Relaxed structures: Pnma ZrGe(010) on Fm-3m PbSe(100)

3 cells of ZrGe(010) on 6 of PbSe(100), with [101] along [011]; the film is strained by +3.4% and −4.5% in the plane and +0.4% along its normal. The learned potential PET-MAD placed the film on the substrate, for up to three pairs of terminations. DFT then relaxed up to 6 Å on each side of the interface, with the rest of the substrate held and the rest of the film rigid, and the same atoms of each slab alone.

The interface (36 Ge, 48 Pb, 48 Se and 36 Zr atoms), relaxed in r2SCAN+rVV10:
168
Lattice="8.6904 0 0 0 13.0356 0 0 0 48" pbc="T T F"
Se 4.343 4.338 6.944
Se 8.688 4.338 6.944
Se 4.343 8.683 6.944
Se 8.688 8.683 6.944
Se 4.343 13.028 6.944
Se 8.688 13.028 6.944
Pb 2.167 2.171 6.965
Pb 6.513 2.171 6.965
Pb 2.167 6.516 6.965
Pb 6.513 6.516 6.965
Pb 2.167 10.861 6.965
Pb 6.513 10.861 6.965
Pb 4.342 0 9.842
Pb 8.687 0 9.842
Se 2.168 2.169 9.849
Se 6.513 2.169 9.849
Pb 4.342 4.345 9.842
Pb 8.687 4.345 9.842
Se 2.168 6.514 9.849
Se 6.513 6.514 9.849
Pb 4.342 8.69 9.842
Pb 8.687 8.69 9.842
Se 2.168 10.859 9.849
Se 6.513 10.859 9.849
Se 0 0 13.051
Se 4.345 0 13.051
Pb 2.173 2.173 13.051
Pb 6.518 2.173 13.051
Se 0 4.345 13.051
Se 4.345 4.345 13.051
Pb 2.173 6.518 13.051
Pb 6.518 6.518 13.051
Se 0 8.69 13.051
Se 4.345 8.69 13.051
Pb 2.173 10.863 13.051
Pb 6.518 10.863 13.051
Pb 0 0 16.123
Pb 4.345 0 16.123
Se 2.173 2.173 16.123
Se 6.518 2.173 16.123
Pb 0 4.345 16.123
Pb 4.345 4.345 16.123
Se 2.173 6.518 16.123
Se 6.518 6.518 16.123
Pb 0 8.69 16.123
Pb 4.345 8.69 16.123
Se 2.173 10.863 16.123
Se 6.518 10.863 16.123
Se 0 0 19.196
Se 4.345 0 19.196
Pb 2.173 2.173 19.196
Pb 6.518 2.173 19.196
Se 0 4.345 19.196
Se 4.345 4.345 19.196
Pb 2.173 6.518 19.196
Pb 6.518 6.518 19.196
Se 0 8.69 19.196
Se 4.345 8.69 19.196
Pb 2.173 10.863 19.196
Pb 6.518 10.863 19.196
Pb 0 0 22.268
Pb 4.345 0 22.268
Se 2.173 2.173 22.268
Se 6.518 2.173 22.268
Pb 0 4.345 22.268
Pb 4.345 4.345 22.268
Se 2.173 6.518 22.268
Se 6.518 6.518 22.268
Pb 0 8.69 22.268
Pb 4.345 8.69 22.268
Se 2.173 10.863 22.268
Se 6.518 10.863 22.268
Se 4.352 0.017 25.209
Se 8.668 0.017 25.238
Pb 6.538 2.223 25.242
Pb 6.539 10.881 25.23
Pb 2.156 2.204 25.251
Se 4.305 4.354 25.286
Se 8.689 4.38 25.307
Pb 6.492 6.529 25.349
Pb 2.136 6.57 25.259
Se 4.333 8.729 25.257
Se 8.67 8.705 25.267
Pb 2.188 10.887 25.317
Pb 4.389 0.318 28.312
Pb 4.496 8.779 28.328
Pb 4.41 4.15 28.446
Se 6.259 6.424 28.411
Pb 0.036 12.979 28.393
Se 6.785 2.337 28.518
Pb 0.016 4.628 28.524
Se 1.988 2.15 28.571
Se 2.195 6.85 28.634
Pb 0.184 8.897 28.608
Se 2.552 11.108 28.608
Se 6.315 11.097 28.995
Zr 4.212 11.177 31.092
Ge 4.816 0.968 31.196
Zr 1.999 1.539 31.216
Zr 7.045 2.551 31.227
Ge 2.661 4.261 31.167
Ge 7.741 5.362 31.192
Zr 4.956 5.862 31.171
Zr 1.327 6.887 31.228
Ge 5.484 8.546 31.176
Ge 1.817 9.737 31.184
Ge 8.398 12.952 31.227
Zr 7.686 10.245 31.273
Ge 3.469 0.073 33.086
Ge 6.375 4.457 33.134
Ge 2.955 5.799 33.129
Zr 7.047 7.328 33.133
Zr 3.454 8.455 33.141
Ge 0.552 8.797 33.145
Ge 5.756 10.148 33.15
Ge 0.024 1.494 33.154
Zr 4.187 2.963 33.151
Zr 0.634 4.112 33.161
Zr 1.255 11.662 33.163
Zr 6.392 12.787 33.173
Ge 4.887 1.08 35.097
Zr 1.987 1.429 35.09
Zr 7.097 2.578 35.101
Ge 2.575 4.098 35.103
Ge 7.793 5.434 35.084
Zr 4.884 5.779 35.095
Zr 1.317 6.909 35.109
Ge 5.443 8.437 35.098
Ge 1.982 9.768 35.098
Zr 7.753 10.133 35.094
Zr 4.188 11.265 35.101
Ge 8.358 12.795 35.109
Zr 4.18 2.973 37.046
Zr 0.602 4.117 37.04
Zr 7.077 7.319 37.046
Zr 3.499 8.463 37.04
Zr 1.283 11.664 37.046
Zr 6.396 12.808 37.04
Ge 3.483 0.12 37.052
Ge 0.02 1.469 37.051
Ge 6.38 4.465 37.052
Ge 2.917 5.814 37.051
Ge 0.587 8.81 37.052
Ge 5.814 10.159 37.051
Ge 4.874 1.073 38.99
Zr 1.978 1.446 39.007
Zr 7.091 2.564 39.015
Ge 2.545 4.122 38.967
Ge 7.771 5.418 38.99
Zr 4.875 5.792 39.007
Zr 1.297 6.909 39.015
Ge 5.442 8.467 38.967
Ge 1.977 9.763 38.99
Zr 7.772 10.137 39.007
Zr 4.194 11.254 39.015
Ge 8.339 12.813 38.967
Zr 4.243 3.06 40.767
Zr 0.57 4.004 40.794
Zr 7.14 7.405 40.767
Zr 3.467 8.349 40.794
Zr 1.347 11.75 40.767
Zr 6.364 12.694 40.794
Ge 3.637 0.279 41.066
Ge 8.662 1.242 41.071
Ge 6.534 4.624 41.066
Ge 2.868 5.587 41.071
Ge 0.74 8.97 41.066
Ge 5.765 9.932 41.071

The strained slab of Pnma ZrGe(010) alone (36 Ge and 36 Zr atoms), relaxed in r2SCAN+rVV10:
72
Lattice="8.6904 0 0 0 13.0356 0 0 0 23.04" pbc="T T F"
Ge 4.732 0.93 6.541
Ge 2.631 4.317 6.522
Ge 7.629 5.276 6.541
Ge 5.528 8.662 6.522
Ge 1.836 9.621 6.541
Ge 8.425 13.008 6.522
Zr 2.006 1.561 6.814
Zr 7.009 2.497 6.832
Zr 4.903 5.906 6.814
Zr 1.216 6.842 6.832
Zr 7.8 10.251 6.814
Zr 4.112 11.188 6.832
Ge 3.478 0.124 8.599
Ge 0.016 1.453 8.622
Zr 4.163 3.006 8.563
Zr 0.591 4.11 8.554
Ge 6.375 4.47 8.599
Ge 2.913 5.798 8.622
Zr 7.06 7.351 8.562
Zr 3.488 8.455 8.554
Ge 0.581 8.815 8.599
Ge 5.809 10.144 8.622
Zr 1.266 11.696 8.563
Zr 6.385 12.801 8.554
Ge 4.891 1.093 10.531
Zr 1.982 1.441 10.55
Ge 2.559 4.099 10.537
Ge 7.787 5.438 10.531
Zr 4.879 5.786 10.55
Ge 5.456 8.444 10.537
Ge 1.994 9.783 10.531
Zr 7.776 10.132 10.55
Ge 8.353 12.789 10.537
Zr 7.091 2.583 10.557
Zr 1.298 6.928 10.558
Zr 4.194 11.274 10.557
Ge 3.487 0.133 12.489
Ge 0.024 1.482 12.489
Zr 4.184 2.987 12.484
Zr 0.606 4.131 12.478
Ge 6.384 4.479 12.489
Ge 2.921 5.828 12.489
Zr 7.081 7.332 12.484
Zr 3.503 8.476 12.478
Ge 0.59 8.824 12.489
Ge 5.818 10.173 12.489
Zr 1.287 11.677 12.484
Zr 6.4 12.821 12.478
Ge 4.878 1.086 14.428
Zr 1.982 1.46 14.445
Ge 2.549 4.136 14.405
Ge 7.774 5.431 14.428
Zr 4.879 5.805 14.445
Ge 5.446 8.481 14.405
Ge 1.981 9.776 14.428
Zr 7.776 10.15 14.445
Ge 8.342 12.826 14.405
Zr 7.095 2.577 14.453
Zr 1.301 6.923 14.453
Zr 4.198 11.268 14.453
Zr 4.247 3.073 16.205
Zr 0.574 4.017 16.232
Zr 7.144 7.418 16.205
Zr 3.471 8.362 16.232
Zr 1.35 11.763 16.205
Zr 6.367 12.707 16.232
Ge 3.641 0.293 16.504
Ge 8.666 1.255 16.508
Ge 6.537 4.638 16.504
Ge 2.872 5.601 16.508
Ge 0.744 8.983 16.504
Ge 5.769 9.946 16.508

The interface (36 Ge, 48 Pb, 48 Se and 36 Zr atoms), relaxed in r2SCAN+rVV10:
168
Lattice="8.6904 0 0 0 13.0356 0 0 0 50.4" pbc="T T F"
Pb 2.167 2.171 7.446
Pb 6.513 2.171 7.446
Se 4.343 4.338 7.426
Se 8.688 4.338 7.426
Pb 2.167 6.516 7.446
Pb 6.513 6.516 7.446
Se 4.343 8.683 7.426
Se 8.688 8.683 7.426
Pb 2.167 10.861 7.446
Pb 6.513 10.861 7.446
Se 4.343 13.028 7.426
Se 8.688 13.028 7.426
Pb 4.342 0 10.324
Pb 8.687 0 10.324
Se 2.168 2.169 10.331
Se 6.513 2.169 10.331
Pb 4.342 4.345 10.324
Pb 8.687 4.345 10.324
Se 2.168 6.514 10.331
Se 6.513 6.514 10.331
Pb 4.342 8.69 10.324
Pb 8.687 8.69 10.324
Se 2.168 10.859 10.331
Se 6.513 10.859 10.331
Se 0 0 13.533
Se 4.345 0 13.533
Pb 2.173 2.173 13.533
Pb 6.518 2.173 13.533
Se 0 4.345 13.533
Se 4.345 4.345 13.533
Pb 2.173 6.518 13.533
Pb 6.518 6.518 13.533
Se 0 8.69 13.533
Se 4.345 8.69 13.533
Pb 2.173 10.863 13.533
Pb 6.518 10.863 13.533
Pb 0 0 16.605
Pb 4.345 0 16.605
Se 2.173 2.173 16.605
Se 6.518 2.173 16.605
Pb 0 4.345 16.605
Pb 4.345 4.345 16.605
Se 2.173 6.518 16.605
Se 6.518 6.518 16.605
Pb 0 8.69 16.605
Pb 4.345 8.69 16.605
Se 2.173 10.863 16.605
Se 6.518 10.863 16.605
Se 0 0 19.678
Se 4.345 0 19.678
Pb 2.173 2.173 19.678
Pb 6.518 2.173 19.678
Se 0 4.345 19.678
Se 4.345 4.345 19.678
Pb 2.173 6.518 19.678
Pb 6.518 6.518 19.678
Se 0 8.69 19.678
Se 4.345 8.69 19.678
Pb 2.173 10.863 19.678
Pb 6.518 10.863 19.678
Pb 0 0 22.75
Pb 4.345 0 22.75
Se 2.173 2.173 22.75
Se 6.518 2.173 22.75
Pb 0 4.345 22.75
Pb 4.345 4.345 22.75
Se 2.173 6.518 22.75
Se 6.518 6.518 22.75
Pb 0 8.69 22.75
Pb 4.345 8.69 22.75
Se 2.173 10.863 22.75
Se 6.518 10.863 22.75
Se 4.357 4.352 25.687
Pb 6.558 6.489 25.711
Se 8.686 8.682 25.655
Pb 2.156 2.223 25.75
Se 0.009 4.351 25.807
Pb 2.194 10.87 25.849
Se 0.035 0.024 25.875
Pb 6.554 2.232 25.859
Pb 2.117 6.491 25.9
Pb 6.51 10.881 25.947
Se 4.34 13.014 25.891
Se 4.373 8.71 26.101
Pb 8.681 8.548 28.642
Pb 4.199 4.462 28.661
Pb 8.614 0.307 28.806
Se 6.501 2.183 28.846
Se 6.525 6.431 28.819
Se 2.195 2.344 28.908
Se 2.006 10.736 28.943
Se 2.139 6.532 28.953
Pb 4.45 12.994 28.991
Pb 4.06 8.694 29.072
Se 6.751 11.006 29.122
Pb 8.263 4.345 29.993
Zr 0.189 11.127 31.235
Ge 5.216 4.165 31.389
Zr 6.014 6.776 31.43
Ge 8.134 8.568 31.439
Ge 2.349 12.895 31.367
Zr 3 2.45 31.462
Ge 7.226 12.445 33.027
Ge 5.144 2.432 33.14
Ge 1.39 3.817 33.072
Ge 8.115 6.783 33.134
Ge 4.326 8.117 33.057
Ge 2.228 11.151 33.117
Zr 7.267 4.248 33.341
Zr 1.524 8.588 33.344
Zr 4.392 12.91 33.324
Zr 0.811 0.903 33.36
Zr 3.693 5.269 33.377
Zr 6.593 9.611 33.387
Zr 6.607 1.335 35.18
Zr 3.023 2.506 35.197
Ge 0.116 2.844 35.17
Ge 5.342 4.176 35.225
Zr 0.823 5.691 35.197
Zr 5.937 6.859 35.187
Ge 3.031 7.192 35.193
Ge 8.251 8.531 35.22
Zr 3.708 10.043 35.179
Zr 0.13 11.211 35.181
Ge 5.922 11.546 35.178
Ge 2.454 12.866 35.222
Zr 0.837 0.943 37.149
Zr 3.733 5.289 37.149
Zr 6.63 9.634 37.149
Ge 4.997 2.458 37.151
Ge 1.528 3.807 37.15
Zr 7.302 4.147 37.151
Ge 7.894 6.803 37.151
Ge 4.424 8.152 37.15
Zr 1.508 8.492 37.151
Ge 2.1 11.149 37.151
Ge 7.321 12.498 37.15
Zr 4.405 12.838 37.151
Zr 6.593 1.364 39.14
Zr 3.057 2.458 39.094
Ge 0.132 2.851 39.069
Ge 5.342 4.143 39.09
Zr 0.799 5.71 39.14
Zr 5.953 6.803 39.094
Ge 3.029 7.196 39.069
Ge 8.239 8.488 39.09
Zr 3.696 10.055 39.14
Zr 0.16 11.148 39.094
Ge 5.925 11.541 39.069
Ge 2.445 12.834 39.09
Zr 7.312 4.162 40.934
Zr 1.518 8.507 40.934
Zr 4.415 12.852 40.934
Zr 0.828 0.973 40.969
Zr 3.725 5.319 40.969
Zr 6.621 9.664 40.969
Ge 1.628 3.66 41.107
Ge 4.525 8.005 41.107
Ge 7.422 12.351 41.107
Ge 4.884 2.574 41.255
Ge 7.78 6.92 41.255
Ge 1.987 11.265 41.255
Zr 6.743 1.33 42.687
Zr 0.95 5.675 42.687
Zr 3.846 10.02 42.687
Ge 0.158 3.008 43.025
Ge 3.055 7.353 43.025
Ge 5.951 11.698 43.025

The strained slab of Pnma ZrGe(010) alone (36 Ge and 36 Zr atoms), relaxed in r2SCAN+rVV10:
72
Lattice="8.6904 0 0 0 13.0356 0 0 0 25.6" pbc="T T F"
Ge 5.197 4.238 6.898
Ge 8.093 8.583 6.898
Ge 2.3 12.928 6.898
Zr 3.057 2.474 7.188
Zr 5.953 6.819 7.188
Zr 0.16 11.164 7.188
Ge 5.179 2.516 8.767
Ge 1.416 3.834 8.756
Ge 8.076 6.861 8.767
Ge 4.313 8.18 8.756
Ge 2.283 11.207 8.767
Ge 7.21 12.525 8.756
Zr 0.84 0.937 9.027
Zr 7.278 4.302 8.96
Zr 3.736 5.282 9.027
Zr 1.484 8.647 8.96
Zr 6.633 9.627 9.027
Zr 4.381 12.993 8.96
Zr 6.601 1.385 10.838
Zr 3.038 2.539 10.846
Ge 0.117 2.885 10.818
Zr 0.808 5.73 10.839
Zr 5.935 6.884 10.846
Ge 3.014 7.231 10.818
Zr 3.704 10.075 10.839
Zr 0.142 11.229 10.846
Ge 5.911 11.576 10.818
Ge 5.358 4.202 10.88
Ge 8.255 8.547 10.88
Ge 2.462 12.893 10.88
Zr 0.846 0.981 12.801
Ge 5.006 2.496 12.802
Ge 1.537 3.845 12.802
Zr 7.311 4.184 12.802
Zr 3.743 5.326 12.801
Ge 7.903 6.841 12.802
Ge 4.434 8.19 12.802
Zr 1.518 8.53 12.802
Zr 6.639 9.671 12.801
Ge 2.11 11.186 12.802
Ge 7.33 12.535 12.802
Zr 4.414 12.875 12.802
Zr 3.066 2.495 14.745
Ge 0.141 2.888 14.72
Ge 5.351 4.181 14.741
Zr 5.963 6.84 14.745
Ge 3.038 7.233 14.72
Ge 8.248 8.526 14.741
Zr 0.169 11.185 14.745
Ge 5.935 11.578 14.72
Ge 2.454 12.871 14.741
Zr 6.602 1.402 14.791
Zr 0.808 5.747 14.791
Zr 3.705 10.092 14.791
Zr 0.837 1.011 16.62
Zr 7.321 4.199 16.585
Zr 3.734 5.356 16.62
Zr 1.528 8.544 16.585
Zr 6.631 9.701 16.62
Zr 4.424 12.89 16.585
Ge 1.637 3.698 16.758
Ge 4.534 8.043 16.758
Ge 7.431 12.388 16.758
Ge 4.893 2.612 16.907
Ge 7.79 6.957 16.907
Ge 1.996 11.302 16.907
Zr 6.753 1.367 18.338
Zr 0.959 5.712 18.338
Zr 3.856 10.058 18.338
Ge 0.167 3.045 18.676
Ge 3.064 7.391 18.676
Ge 5.961 11.736 18.676
